Relaxed crystal structures

SrRhSi (P4/nmm), relaxed in r2SCAN:
{"group": "P4/nmm", "origin": 2, "cell": {"a": 4.076, "c": 8.948}, "sites": [["Sr", "2c", 0.25, 0.25, 0.3041], ["Rh", "2a", 0.75, 0.25, 0], ["Si", "2c", 0.25, 0.25, 0.8641]]}

TiNbSi (Fmmm), relaxed in r2SCAN:
{"group": "Fmmm", "cell": {"a": 8.751, "b": 8.666, "c": 5.025}, "sites": [["Nb", "8g", 0.1563, 0, 0], ["Ti", "8h", 0, 0.3383, 0], ["Si", "8f", 0.25, 0.25, 0.25]]}

TiTaSi (P-62m), relaxed in r2SCAN:
{"group": "P-62m", "cell": {"a": 6.768, "c": 3.549}, "sites": [["Ti", "3f", 0.2527, 0, 0], ["Ta", "3g", 0.5867, 0, 0.5], ["Si", "1b", 0, 0, 0.5], ["Si", "2c", "1/3", "2/3", 0]]}
